Relaxed surfaces of BeRu3 (P63/mmc)

Miller indices refer to the conventional cell with roughly a = 5.2 Å, c = 4.1 Å. A slab's termination, or an adsorbate's site, needn't be the most stable one. Unless it was free, the lattice is the bulk crystal's, which may come from another functional.

A (0001) slab (6 Be and 18 Ru atoms), relaxed in r2SCAN:
24
Lattice="5.2576 0 0 -2.6288 4.5532 0 0 0 24.9028" pbc="T T F"
Be 0 3.035 7.214
Ru 1.328 0.767 7.276
Ru 3.929 0.767 7.276
Ru 2.629 3.02 7.276
Be 2.629 1.518 9.252
Ru 0 1.579 9.309
Ru -1.262 3.764 9.309
Ru 1.262 3.764 9.309
Ru 1.368 0.79 11.395
Ru 3.889 0.79 11.395
Be 0 3.035 11.405
Ru 2.629 2.973 11.395
Be 2.629 1.518 13.498
Ru 0 1.58 13.508
Ru -1.26 3.763 13.508
Ru 1.26 3.763 13.508
Ru 1.367 0.789 15.594
Ru 3.89 0.789 15.594
Ru 2.629 2.974 15.594
Be 0 3.035 15.651
Ru 0 1.534 17.627
Ru -1.301 3.786 17.627
Ru 1.301 3.786 17.627
Be 2.629 1.518 17.689

A (10-10) slab (6 Be and 18 Ru atoms), relaxed in r2SCAN:
24
Lattice="4.1931 0 0 0 5.2576 0 0 0 26.5012" pbc="T T F"
Ru 3.145 1.344 7.275
Ru 3.145 3.914 7.275
Ru 1.048 0 7.915
Be 1.048 2.629 8.048
Ru 3.145 2.629 9.404
Be 3.145 0 9.452
Ru 1.048 1.242 10.184
Ru 1.048 4.016 10.184
Ru 3.145 1.265 11.767
Ru 3.145 3.993 11.767
Be 1.048 0 12.486
Ru 1.048 2.629 12.541
Ru 3.145 0 13.96
Be 3.145 2.629 14.015
Ru 1.048 1.364 14.734
Ru 1.048 3.894 14.734
Ru 3.145 1.387 16.318
Ru 3.145 3.871 16.318
Be 1.048 2.629 17.049
Ru 1.048 0 17.097
Be 3.145 0 18.453
Ru 3.145 2.629 18.586
Ru 1.048 1.285 19.227
Ru 1.048 3.973 19.227

A (20-21) slab (12 Be and 36 Ru atoms), relaxed in r2SCAN:
48
Lattice="5.2576 0 0 2.6288 9.5426 0 0 0 24.8105" pbc="T T F"
Ru 5.258 3.889 7.249
Ru 3.812 8.607 7.34
Ru 6.703 8.607 7.34
Be 2.629 3.746 7.423
Ru 2.629 1.241 7.497
Ru 3.904 5.987 7.61
Ru 6.611 5.987 7.61
Be 5.258 1.213 7.704
Ru 1.239 2.805 9.194
Ru 4.019 2.805 9.194
Be 2.629 7.543 9.279
Ru 5.258 7.523 9.276
Ru 2.629 5.049 9.528
Ru 1.275 0.218 9.583
Ru 3.983 0.218 9.583
Be 5.258 4.969 9.552
Ru 4.002 6.503 11.216
Ru 6.513 6.503 11.216
Ru 2.629 1.713 11.274
Be 5.258 1.682 11.253
Ru 2.629 8.699 11.503
Ru 1.247 3.912 11.601
Ru 4.011 3.912 11.601
Be 5.258 8.696 11.556
Ru 1.382 0.626 13.209
Ru 3.876 0.626 13.209
Ru 2.629 5.381 13.307
Be 5.258 5.383 13.254
Ru 5.258 2.824 13.536
Be 2.629 2.855 13.557
Ru 4.002 7.577 13.594
Ru 6.513 7.577 13.594
Ru 1.354 4.319 15.227
Ru 3.903 4.319 15.227
Ru 2.629 9.031 15.282
Be 5.258 9.112 15.258
Be 2.629 6.537 15.531
Ru 5.258 6.557 15.534
Ru 1.39 1.732 15.616
Ru 3.868 1.732 15.616
Be 2.629 3.324 17.106
Ru 3.904 8.093 17.2
Ru 6.611 8.093 17.2
Ru 5.258 3.297 17.313
Be 5.258 0.791 17.387
Ru 3.812 5.474 17.47
Ru 6.703 5.474 17.47
Ru 2.629 0.649 17.561

A (10-11) slab (8 Be and 24 Ru atoms), relaxed in r2SCAN:
32
Lattice="5.2576 0 0 2.6288 6.1898 0 0 0 26.2437" pbc="T T F"
Ru 2.629 5.912 7.355
Be 5.258 5.767 7.454
Ru 1.345 1.607 8.303
Ru 3.913 1.607 8.303
Ru 3.903 4.173 8.684
Ru 6.612 4.173 8.684
Ru 2.629 0.013 9.773
Be 2.629 6.089 9.772
Be 2.629 2.435 10.322
Ru 5.258 2.435 10.364
Ru 3.872 4.416 11.283
Ru 6.643 4.416 11.283
Ru 1.247 0.792 11.839
Ru 4.011 0.792 11.839
Ru 2.629 2.795 12.843
Be 5.258 2.769 12.881
Be 2.629 5.244 13.362
Ru 5.258 5.218 13.4
Ru 1.247 1.031 14.404
Ru 4.011 1.031 14.404
Ru 4.014 3.598 14.96
Ru 6.501 3.598 14.96
Ru 2.629 5.578 15.879
Be 5.258 5.578 15.922
Ru 2.629 1.81 16.471
Be 5.258 1.924 16.471
Ru 3.984 3.841 17.559
Ru 6.532 3.841 17.559
Ru 1.345 0.216 17.941
Ru 3.913 0.216 17.941
Be 2.629 2.247 18.789
Ru 5.258 2.102 18.889

A (30-31) slab (16 Be and 48 Ru atoms), relaxed in r2SCAN:
64
Lattice="5.2576 0 0 2.6288 13.378 0 0 0 25.2377" pbc="T T F"
Ru 2.629 1.792 7.358
Ru 3.816 12.959 7.39
Ru 6.699 12.959 7.39
Be 5.258 1.743 7.493
Ru 5.258 8.314 7.98
Ru 3.909 10.433 8.048
Ru 6.607 10.433 8.048
Be 2.629 8.222 8.199
Ru 1.187 3.602 8.642
Ru 4.071 3.602 8.642
Ru 2.629 5.781 8.637
Be 5.258 5.779 8.818
Ru 1.278 1.057 9.451
Ru 3.98 1.057 9.451
Be 2.629 12.223 9.467
Ru 5.258 12.193 9.467
Ru 4.024 7.575 10.094
Ru 6.492 7.575 10.094
Be 5.258 9.749 10.139
Ru 2.629 9.809 10.092
Be 5.258 2.844 10.819
Ru 2.629 2.854 10.801
Ru 1.276 5.108 10.846
Ru 3.982 5.108 10.846
Be 2.629 0.366 11.547
Ru 5.258 0.362 11.494
Ru 4.004 11.505 11.54
Ru 6.511 11.505 11.54
Ru 2.629 6.794 12.336
Be 5.258 6.785 12.291
Ru 4.007 9.003 12.332
Ru 6.508 9.003 12.332
Ru 1.378 2.119 12.905
Ru 3.88 2.119 12.905
Be 2.629 4.337 12.946
Ru 5.258 4.328 12.901
Ru 2.629 10.76 13.743
Be 5.258 10.756 13.69
Ru 4.004 12.995 13.697
Ru 6.511 12.995 13.697
Ru 1.353 6.014 14.391
Ru 3.905 6.014 14.391
Be 2.629 8.278 14.418
Ru 5.258 8.268 14.436
Ru 5.258 1.313 15.145
Be 2.629 1.373 15.098
Ru 1.395 3.547 15.143
Ru 3.863 3.547 15.143
Ru 3.907 10.065 15.786
Ru 6.609 10.065 15.786
Be 2.629 12.277 15.77
Ru 5.258 12.307 15.77
Be 2.629 5.344 16.418
Ru 5.258 5.341 16.6
Ru 3.816 7.52 16.594
Ru 6.699 7.52 16.594
Be 5.258 2.9 17.038
Ru 1.28 0.689 17.188
Ru 3.978 0.689 17.188
Ru 2.629 2.808 17.257
Be 2.629 9.379 17.744
Ru 3.816 11.541 17.847
Ru 6.699 11.541 17.847
Ru 5.258 9.33 17.879
